Relaxed structures: Fm-3m LiI(100) on Immm CsS(011)

8 cells of LiI(100) on 5 of CsS(011), with [01-3] along [31-1]; the film is strained by +3.8% and −0.2% in the plane and −0.9% along its normal. The learned potential PET-MAD placed the film on the substrate, for up to three pairs of terminations. DFT then relaxed up to 6 Å on each side of the interface, with the rest of the substrate held and the rest of the film rigid, and the same atoms of each slab alone.

The interface (40 Cs, 56 I, 56 Li and 40 S atoms), relaxed in r2SCAN+rVV10:
192
Lattice="-7.6976 -5.7597 0 10.2635 -11.5195 0 0 0 56" pbc="T T F"
Cs 2.562 -14.729 7.564
Cs -0.004 -8.969 7.564
Cs 5.128 -8.969 7.564
Cs -2.57 -3.21 7.564
Cs 2.562 -3.21 7.564
S -2.573 -11.218 8.066
S 2.559 -11.218 8.066
S 7.69 -11.218 8.066
S -5.139 -5.458 8.066
S -0.007 -5.458 8.066
S -2.573 -9.886 9.713
S 2.559 -9.886 9.713
S 7.691 -9.886 9.713
S -5.139 -4.126 9.713
S -0.007 -4.126 9.713
Cs -0.007 -12.169 10.215
Cs 5.125 -12.169 10.215
Cs -2.573 -6.41 10.215
Cs 2.559 -6.41 10.215
Cs -0.007 -0.65 10.215
Cs -2.566 -10.05 13.21
Cs 2.566 -10.05 13.21
Cs 7.698 -10.05 13.21
Cs -5.132 -4.29 13.21
Cs 0 -4.29 13.21
S 0 -12.334 13.73
S 5.132 -12.334 13.73
S -2.566 -6.574 13.73
S 2.566 -6.574 13.73
S 0 -0.814 13.73
S 2.566 -16.754 15.354
S 0 -10.994 15.354
S 5.132 -10.994 15.354
S -2.566 -5.234 15.354
S 2.566 -5.234 15.354
Cs 2.566 -13.278 15.873
Cs 7.698 -13.278 15.873
Cs -5.132 -7.518 15.873
Cs 0 -7.518 15.873
Cs 5.132 -7.518 15.873
Cs 2.566 -16.904 18.865
Cs 0 -11.144 18.865
Cs 5.132 -11.144 18.865
Cs -2.566 -5.384 18.865
Cs 2.566 -5.384 18.865
S 2.566 -13.428 19.385
S 7.698 -13.428 19.385
S -5.132 -7.668 19.385
S 0 -7.668 19.385
S 5.132 -7.668 19.385
S 2.566 -12.088 21.009
S 7.698 -12.088 21.009
S -5.132 -6.328 21.009
S 0 -6.328 21.009
S 5.132 -6.328 21.009
Cs 0 -14.372 21.528
Cs 5.132 -14.372 21.528
Cs -2.566 -8.613 21.528
Cs 2.566 -8.613 21.528
Cs 0 -2.853 21.528
Cs 5.165 -6.553 24.548
Cs -5.1 -6.545 24.545
Cs 0.055 -6.539 24.535
Cs 2.589 -12.325 24.568
Cs 7.722 -12.331 24.571
S 5.132 -14.587 25.047
S -2.512 -8.815 25.037
S 7.71 -8.849 25.036
S 0.059 -3.056 25.032
S 2.611 -8.84 25.068
S 0.022 -13.316 26.711
S -2.519 -7.487 26.684
S 2.598 -7.495 26.703
S 0.048 -1.798 26.734
S 5.155 -13.354 26.768
Cs 0.022 -9.78 27.119
Cs -2.516 -4.035 27.082
Cs 2.634 -4.019 27.146
Cs 2.571 -15.562 27.16
Cs 5.158 -9.791 27.166
I 0.668 -4.846 30.549
I 1.999 -13.38 30.626
I 6.138 -12.343 30.593
I -2.833 -9.556 30.594
I -3.509 -5.205 30.644
I 0.06 -0.386 30.63
I 1.369 -9.143 30.703
I 5.525 -8.1 30.685
Li 4.591 -14.724 30.843
Li -1.166 -7.155 30.759
Li 2.955 -6.755 30.803
Li -0.583 -11.493 30.943
Li 7.858 -9.95 30.926
Li -5.103 -7.558 30.857
Li -1.363 -2.81 30.866
Li 3.586 -11.028 30.977
Li -2.86 -9.664 33.548
Li 1.975 -13.315 33.611
Li 6.176 -12.502 33.581
Li 1.308 -8.983 33.638
Li 5.479 -8.216 33.607
I -5.249 -7.886 33.647
I -1.082 -7.156 33.646
I 3.089 -6.43 33.649
Li -3.458 -5.311 33.624
Li 0.696 -4.693 33.555
Li 0.079 -0.295 33.558
I 4.398 -15.053 33.662
I -0.426 -11.478 33.711
I 3.754 -10.753 33.719
I 7.925 -10.026 33.704
I -1.705 -2.831 33.653
Li 4.384 -15.07 36.607
I 1.979 -13.27 36.607
I 6.148 -12.55 36.607
Li -0.427 -11.47 36.607
Li 3.743 -10.751 36.607
Li 7.912 -10.031 36.607
I -2.833 -9.671 36.607
I 1.337 -8.951 36.607
I 5.507 -8.231 36.607
Li -5.238 -7.871 36.607
Li -1.068 -7.151 36.607
Li 3.101 -6.431 36.607
I -3.474 -5.351 36.607
I 0.696 -4.631 36.607
Li -1.71 -2.831 36.607
I 0.054 -0.311 36.607
I 4.384 -15.07 39.564
Li 1.979 -13.27 39.564
Li 6.148 -12.55 39.564
I -0.427 -11.47 39.564
I 3.743 -10.751 39.564
I 7.912 -10.031 39.564
Li -2.833 -9.671 39.564
Li 1.337 -8.951 39.564
Li 5.507 -8.231 39.564
I -5.238 -7.871 39.564
I -1.068 -7.151 39.564
I 3.101 -6.431 39.564
Li -3.474 -5.351 39.564
Li 0.696 -4.631 39.564
I -1.71 -2.831 39.564
Li 0.054 -0.311 39.564
Li 4.384 -15.07 42.521
I 1.979 -13.27 42.521
I 6.148 -12.55 42.521
Li -0.427 -11.47 42.521
Li 3.743 -10.751 42.521
Li 7.912 -10.031 42.521
I -2.833 -9.671 42.521
I 1.337 -8.951 42.521
I 5.507 -8.231 42.521
Li -5.238 -7.871 42.521
Li -1.068 -7.151 42.521
Li 3.101 -6.431 42.521
I -3.474 -5.351 42.521
I 0.696 -4.631 42.521
Li -1.71 -2.831 42.521
I 0.054 -0.311 42.521
I 4.385 -15.074 45.41
I -0.426 -11.475 45.41
I 3.744 -10.755 45.41
I 7.913 -10.035 45.41
I -5.237 -7.875 45.41
I -1.067 -7.155 45.41
I 3.102 -6.435 45.41
I -1.709 -2.835 45.41
Li 1.996 -13.259 45.531
Li 6.165 -12.539 45.531
Li -2.816 -9.659 45.531
Li 1.354 -8.94 45.531
Li 5.524 -8.22 45.531
Li -3.457 -5.34 45.531
Li 0.713 -4.62 45.531
Li 0.071 -0.3 45.531
Li 4.393 -15.067 48.19
Li -0.418 -11.467 48.19
Li 3.751 -10.747 48.19
Li 7.921 -10.027 48.19
Li -5.229 -7.867 48.19
Li -1.06 -7.147 48.19
Li 3.11 -6.427 48.19
Li -1.701 -2.827 48.19
I 1.985 -13.273 48.438
I 6.154 -12.553 48.438
I -2.826 -9.673 48.438
I 1.343 -8.953 48.438
I 5.513 -8.233 48.438
I -3.468 -5.353 48.438
I 0.702 -4.633 48.438
I 0.06 -0.314 48.438

The strained slab of Fm-3m LiI(100) alone (56 I and 56 Li atoms), relaxed in r2SCAN+rVV10:
112
Lattice="-7.6976 -5.7597 0 10.2635 -11.5195 0 0 0 32" pbc="T T F"
I 1.974 -13.279 7.126
I 6.143 -12.559 7.126
I -2.837 -9.679 7.126
I 1.332 -8.959 7.126
I 5.502 -8.239 7.126
I -3.479 -5.359 7.126
I 0.691 -4.639 7.126
I 0.049 -0.319 7.126
Li 4.38 -15.077 7.374
Li -0.431 -11.477 7.374
Li 3.738 -10.757 7.374
Li 7.908 -10.037 7.374
Li -5.242 -7.877 7.374
Li -1.073 -7.157 7.374
Li 3.097 -6.437 7.374
Li -1.714 -2.837 7.374
Li 1.971 -13.276 10.034
Li 6.14 -12.556 10.034
Li -2.84 -9.676 10.034
Li 1.329 -8.956 10.034
Li 5.499 -8.236 10.034
Li -3.482 -5.356 10.034
Li 0.688 -4.636 10.034
Li 0.046 -0.317 10.034
I 4.376 -15.077 10.153
I -0.435 -11.477 10.153
I 3.735 -10.757 10.153
I 7.904 -10.037 10.153
I -5.246 -7.877 10.153
I -1.076 -7.157 10.153
I 3.093 -6.438 10.153
I -1.718 -2.838 10.153
Li 4.374 -15.075 13.042
I 1.969 -13.275 13.042
I 6.138 -12.555 13.042
Li -0.437 -11.475 13.042
Li 3.733 -10.755 13.042
Li 7.902 -10.035 13.042
I -2.842 -9.675 13.042
I 1.327 -8.955 13.042
I 5.497 -8.236 13.042
Li -5.248 -7.875 13.042
Li -1.078 -7.155 13.042
Li 3.091 -6.436 13.042
I -3.484 -5.356 13.042
I 0.686 -4.636 13.042
Li -1.72 -2.836 13.042
I 0.044 -0.316 13.042
I 4.374 -15.075 15.999
Li 1.969 -13.275 15.999
Li 6.138 -12.555 15.999
I -0.437 -11.475 15.999
I 3.733 -10.755 15.999
I 7.902 -10.035 15.999
Li -2.842 -9.675 15.999
Li 1.327 -8.955 15.999
Li 5.497 -8.236 15.999
I -5.248 -7.875 15.999
I -1.078 -7.155 15.999
I 3.091 -6.436 15.999
Li -3.484 -5.356 15.999
Li 0.686 -4.636 15.999
I -1.72 -2.836 15.999
Li 0.044 -0.316 15.999
Li 4.374 -15.075 18.956
I 1.969 -13.275 18.956
I 6.138 -12.555 18.956
Li -0.437 -11.475 18.956
Li 3.733 -10.755 18.956
Li 7.902 -10.035 18.956
I -2.842 -9.675 18.956
I 1.327 -8.955 18.956
I 5.497 -8.236 18.956
Li -5.248 -7.875 18.956
Li -1.078 -7.155 18.956
Li 3.091 -6.436 18.956
I -3.484 -5.356 18.956
I 0.686 -4.636 18.956
Li -1.72 -2.836 18.956
I 0.044 -0.316 18.956
I 4.375 -15.079 21.846
I -0.436 -11.479 21.846
I 3.734 -10.759 21.846
I 7.903 -10.039 21.846
I -5.247 -7.879 21.846
I -1.077 -7.159 21.846
I 3.092 -6.439 21.846
I -1.719 -2.84 21.846
Li 1.986 -13.264 21.966
Li 6.155 -12.544 21.966
Li -2.825 -9.664 21.966
Li 1.344 -8.944 21.966
Li 5.514 -8.224 21.966
Li -3.467 -5.344 21.966
Li 0.703 -4.625 21.966
Li 0.061 -0.305 21.966
Li 4.383 -15.072 24.626
Li -0.428 -11.472 24.626
Li 3.741 -10.752 24.626
Li 7.911 -10.032 24.626
Li -5.239 -7.872 24.626
Li -1.069 -7.152 24.626
Li 3.1 -6.432 24.626
Li -1.711 -2.832 24.626
I 1.975 -13.278 24.874
I 6.144 -12.558 24.874
I -2.836 -9.678 24.874
I 1.333 -8.958 24.874
I 5.503 -8.238 24.874
I -3.478 -5.358 24.874
I 0.692 -4.638 24.874
I 0.05 -0.319 24.874
